Relaxed structures: Pmn21 Ag3PS4(100) on F-43m BAs(110)

2 cells of Ag3PS4(100) on 6 of BAs(110), with [001] along [1-10]; the film is strained by +4.6% and +4.2% in the plane and −4.7% along its normal. The learned potential PET-MAD placed the film on the substrate, for up to three pairs of terminations. DFT then relaxed up to 6 Å on each side of the interface, with the rest of the substrate held and the rest of the film rigid, and the same atoms of each slab alone.

The interface (36 Ag, 84 As, 84 B, 12 P and 48 S atoms), relaxed in r2SCAN+rVV10:
264
Lattice="6.7606 0 0 0 14.3414 0 0 0 57.6" pbc="T T F"
As 3.377 1.116 6.51
As 6.757 1.116 6.51
As 3.377 5.897 6.51
As 6.757 5.897 6.51
As 3.377 10.677 6.51
As 6.757 10.677 6.51
B 1.687 2.119 7.037
B 5.068 2.119 7.037
B 1.687 6.899 7.037
B 5.068 6.899 7.037
B 1.687 11.68 7.037
B 5.068 11.68 7.037
B 3.379 4.776 8.336
B 6.76 4.776 8.336
B 3.379 9.556 8.336
B 6.76 9.556 8.336
B 3.379 14.337 8.336
B 6.76 14.337 8.336
As 1.69 3.611 8.352
As 5.07 3.611 8.352
As 1.69 8.392 8.352
As 5.07 8.392 8.352
As 1.69 13.172 8.352
As 5.07 13.172 8.352
As 0.003 1.188 10.038
As 3.383 1.188 10.038
As 0.003 5.969 10.038
As 3.383 5.969 10.038
As 0.003 10.749 10.038
As 3.383 10.749 10.038
B 1.693 2.383 10.055
B 5.073 2.383 10.055
B 1.693 7.164 10.055
B 5.073 7.164 10.055
B 1.693 11.944 10.055
B 5.073 11.944 10.055
B 0 0 11.73
B 3.38 0 11.73
As 1.69 3.585 11.73
As 5.07 3.585 11.73
B 0 4.781 11.73
B 3.38 4.781 11.73
As 1.69 8.366 11.73
As 5.07 8.366 11.73
B 0 9.561 11.73
B 3.38 9.561 11.73
As 1.69 13.146 11.73
As 5.07 13.146 11.73
As 0 1.195 13.42
As 3.38 1.195 13.42
B 1.69 2.39 13.42
B 5.07 2.39 13.42
As 0 5.976 13.42
As 3.38 5.976 13.42
B 1.69 7.171 13.42
B 5.07 7.171 13.42
As 0 10.756 13.42
As 3.38 10.756 13.42
B 1.69 11.951 13.42
B 5.07 11.951 13.42
B 0 0 15.11
B 3.38 0 15.11
As 1.69 3.585 15.11
As 5.07 3.585 15.11
B 0 4.781 15.11
B 3.38 4.781 15.11
As 1.69 8.366 15.11
As 5.07 8.366 15.11
B 0 9.561 15.11
B 3.38 9.561 15.11
As 1.69 13.146 15.11
As 5.07 13.146 15.11
As 0 1.195 16.8
As 3.38 1.195 16.8
B 1.69 2.39 16.8
B 5.07 2.39 16.8
As 0 5.976 16.8
As 3.38 5.976 16.8
B 1.69 7.171 16.8
B 5.07 7.171 16.8
As 0 10.756 16.8
As 3.38 10.756 16.8
B 1.69 11.951 16.8
B 5.07 11.951 16.8
B 0 0 18.491
B 3.38 0 18.491
As 1.69 3.585 18.491
As 5.07 3.585 18.491
B 0 4.781 18.491
B 3.38 4.781 18.491
As 1.69 8.366 18.491
As 5.07 8.366 18.491
B 0 9.561 18.491
B 3.38 9.561 18.491
As 1.69 13.146 18.491
As 5.07 13.146 18.491
As 0 1.195 20.181
As 3.38 1.195 20.181
B 1.69 2.39 20.181
B 5.07 2.39 20.181
As 0 5.976 20.181
As 3.38 5.976 20.181
B 1.69 7.171 20.181
B 5.07 7.171 20.181
As 0 10.756 20.181
As 3.38 10.756 20.181
B 1.69 11.951 20.181
B 5.07 11.951 20.181
B 0 0 21.871
B 3.38 0 21.871
As 1.69 3.585 21.871
As 5.07 3.585 21.871
B 0 4.781 21.871
B 3.38 4.781 21.871
As 1.69 8.366 21.871
As 5.07 8.366 21.871
B 0 9.561 21.871
B 3.38 9.561 21.871
As 1.69 13.146 21.871
As 5.07 13.146 21.871
As 0 1.195 23.561
As 3.38 1.195 23.561
B 1.69 2.39 23.561
B 5.07 2.39 23.561
As 0 5.976 23.561
As 3.38 5.976 23.561
B 1.69 7.171 23.561
B 5.07 7.171 23.561
As 0 10.756 23.561
As 3.38 10.756 23.561
B 1.69 11.951 23.561
B 5.07 11.951 23.561
B 0.002 4.751 25.226
B 3.372 4.756 25.232
As 1.688 8.399 25.215
As 5.059 8.404 25.201
B 0 9.563 25.223
As 5.066 13.14 25.245
As 1.689 3.558 25.28
As 5.071 3.569 25.277
B 3.373 9.584 25.274
As 1.699 13.13 25.283
B 0.005 14.336 25.287
B 3.38 14.338 25.254
As 6.746 6.037 26.824
B 5.064 7.191 26.814
As 3.355 6.054 26.87
B 1.651 7.214 26.863
As 0.002 10.762 26.918
B 5.072 11.937 26.916
As 0.003 1.178 27.03
As 3.398 1.155 26.977
B 1.702 2.356 26.994
B 5.077 2.351 26.973
As 3.386 10.723 27.035
B 1.696 11.938 27.008
B 3.346 4.62 28.25
B 6.725 4.779 28.376
B 6.72 9.438 28.464
As 5.106 8.216 28.573
As 1.637 8.267 28.644
As 5.122 13.02 28.64
As 5.061 3.64 28.704
As 1.637 3.665 28.743
B 3.386 9.361 28.716
As 1.681 13.086 28.74
B 3.398 14.243 28.656
B 6.734 14.293 28.739
Ag 5.593 5.999 30.025
S 3.253 1.158 30.096
Ag 1.657 6.192 30.215
Ag 6.131 11.129 30.189
S 6.699 0.953 30.42
S 3.353 10.042 30.55
Ag 1.972 12.35 31.163
P 4.827 0.651 31.301
S 6.472 8.965 31.498
S 3.799 6.729 31.689
P 4.46 8.711 31.798
S 4.532 13.076 31.869
S 4.689 2.131 32.764
Ag 5.389 5.009 32.794
S 1.01 4.366 33.245
S 0.993 11.713 33.394
Ag 1.374 9.184 33.536
Ag 2.264 1.975 33.571
S 3.978 9.35 33.665
Ag 5.286 11.513 33.875
S 0.802 0.328 34.897
Ag 4.956 0.874 34.92
S 3.693 5.27 34.93
P 1.626 5.372 34.932
S 0.78 7.278 35.035
P 1.654 12.769 35.056
Ag 4.982 7.441 35.212
S 3.666 12.989 35.216
Ag 1.865 1.917 36.632
Ag 1.865 9.088 36.632
S 0.987 4.446 36.678
S 0.987 11.617 36.678
S 4.368 2.232 36.972
Ag 5.249 4.759 37.017
S 4.368 9.403 36.972
Ag 5.249 11.93 37.017
S 0.315 1.121 38.624
P 5.024 1.165 38.623
Ag 1.569 6.026 38.625
S 4.174 6.441 38.627
S 0.315 8.291 38.624
P 5.024 8.336 38.623
Ag 1.569 13.196 38.625
S 4.174 13.612 38.627
Ag 5.253 4.762 40.23
Ag 5.253 11.933 40.23
S 4.374 2.232 40.277
S 4.374 9.403 40.277
Ag 1.871 1.919 40.613
S 0.99 4.448 40.578
Ag 1.871 9.09 40.613
S 0.99 11.619 40.578
S 0.796 0.238 42.224
Ag 4.935 0.649 42.228
P 1.642 5.514 42.232
S 3.695 5.554 42.229
S 0.796 7.409 42.224
Ag 4.935 7.82 42.228
P 1.642 12.685 42.232
S 3.695 12.725 42.229
Ag 1.865 1.917 43.837
Ag 1.865 9.088 43.837
S 0.987 4.446 43.883
S 0.987 11.617 43.883
S 4.368 2.232 44.178
Ag 5.249 4.759 44.223
S 4.368 9.403 44.178
Ag 5.249 11.93 44.223
S 0.315 1.121 45.83
P 5.024 1.165 45.828
Ag 1.569 6.026 45.831
S 4.174 6.441 45.832
S 0.315 8.291 45.83
P 5.024 8.336 45.828
Ag 1.569 13.196 45.831
S 4.174 13.612 45.832
S 4.365 2.162 47.539
S 4.365 9.333 47.539
Ag 5.094 4.694 47.613
Ag 5.094 11.864 47.613
Ag 1.834 2.106 47.675
Ag 1.834 9.277 47.675
S 0.929 4.533 47.775
S 0.929 11.703 47.775
Ag 4.959 0.104 48.948
Ag 4.959 7.274 48.948
S 0.731 0.23 49.316
S 0.731 7.401 49.316
P 1.556 5.469 49.546
P 1.556 12.64 49.546
S 3.58 5.403 49.775
S 3.58 12.574 49.775
Ag 0.949 2.318 50.437
Ag 0.949 9.489 50.437
S 0.644 4.573 51.122
S 0.644 11.744 51.122

The strained slab of Pmn21 Ag3PS4(100) alone (36 Ag, 12 P and 48 S atoms), relaxed in r2SCAN+rVV10:
96
Lattice="6.7606 0 0 0 14.3414 0 0 0 34.56" pbc="T T F"
S 3.612 9.789 6.783
S 2.859 0.85 7.068
S 5.924 2.491 7.456
Ag 4.353 11.914 7.596
S 3.67 6.678 7.745
S 6.611 8.53 7.701
Ag 5.054 4.726 7.89
P 4.573 8.522 8.053
P 4.529 1.159 8.22
Ag 1.836 13.417 8.409
S 5.639 13.775 8.425
Ag 1.105 6.553 8.5
Ag 1.133 1.814 9.137
Ag 1.539 9.133 9.692
S 3.792 1.909 10.012
S 0.864 4.524 9.993
S 4.129 9.159 9.997
S 1.026 11.673 9.983
Ag 5.277 11.383 10.242
Ag 5.327 3.778 10.614
S 0.881 0.312 11.56
S 3.672 5.557 11.578
P 1.628 5.524 11.66
S 0.847 7.449 11.664
P 1.652 12.722 11.674
S 3.695 12.801 11.688
Ag 5.172 0.617 11.774
Ag 5.105 7.666 11.812
Ag 1.853 1.963 13.283
S 0.974 4.491 13.329
Ag 1.853 9.133 13.283
S 0.974 11.662 13.329
S 4.355 2.278 13.623
S 4.355 9.448 13.623
Ag 5.237 4.805 13.668
Ag 5.237 11.976 13.668
S 0.303 1.166 15.275
P 5.011 1.21 15.274
Ag 1.556 6.071 15.276
S 4.162 6.487 15.278
S 0.303 8.337 15.275
P 5.011 8.381 15.274
Ag 1.556 13.242 15.276
S 4.162 13.657 15.278
S 4.362 2.277 16.928
Ag 5.241 4.807 16.881
S 4.362 9.448 16.928
Ag 5.241 11.978 16.881
S 0.978 4.494 17.229
S 0.978 11.665 17.229
Ag 1.858 1.965 17.265
Ag 1.858 9.136 17.265
S 0.783 0.284 18.876
Ag 4.923 0.694 18.879
P 1.63 5.56 18.883
S 3.683 5.599 18.88
S 0.783 7.454 18.876
Ag 4.923 7.865 18.879
P 1.63 12.73 18.883
S 3.683 12.77 18.88
Ag 1.853 1.963 20.488
S 0.974 4.491 20.535
Ag 1.853 9.133 20.488
S 0.974 11.662 20.535
S 4.355 2.278 20.829
S 4.355 9.448 20.829
Ag 5.237 4.805 20.874
Ag 5.237 11.976 20.874
S 0.303 1.166 22.481
P 5.011 1.21 22.48
Ag 1.556 6.071 22.482
S 4.162 6.487 22.483
S 0.303 8.337 22.481
P 5.011 8.381 22.48
Ag 1.556 13.242 22.482
S 4.162 13.657 22.483
S 4.353 2.207 24.19
S 4.353 9.378 24.19
Ag 1.822 2.151 24.326
Ag 5.081 4.739 24.264
Ag 1.822 9.322 24.326
Ag 5.081 11.91 24.264
S 0.917 4.578 24.426
S 0.917 11.749 24.426
Ag 4.947 0.149 25.599
Ag 4.947 7.32 25.599
S 0.718 0.276 25.967
S 0.718 7.446 25.967
P 1.543 5.514 26.197
P 1.543 12.685 26.197
S 3.567 5.449 26.426
S 3.567 12.619 26.426
Ag 0.936 2.363 27.088
Ag 0.936 9.534 27.088
S 0.631 4.618 27.773
S 0.631 11.789 27.773
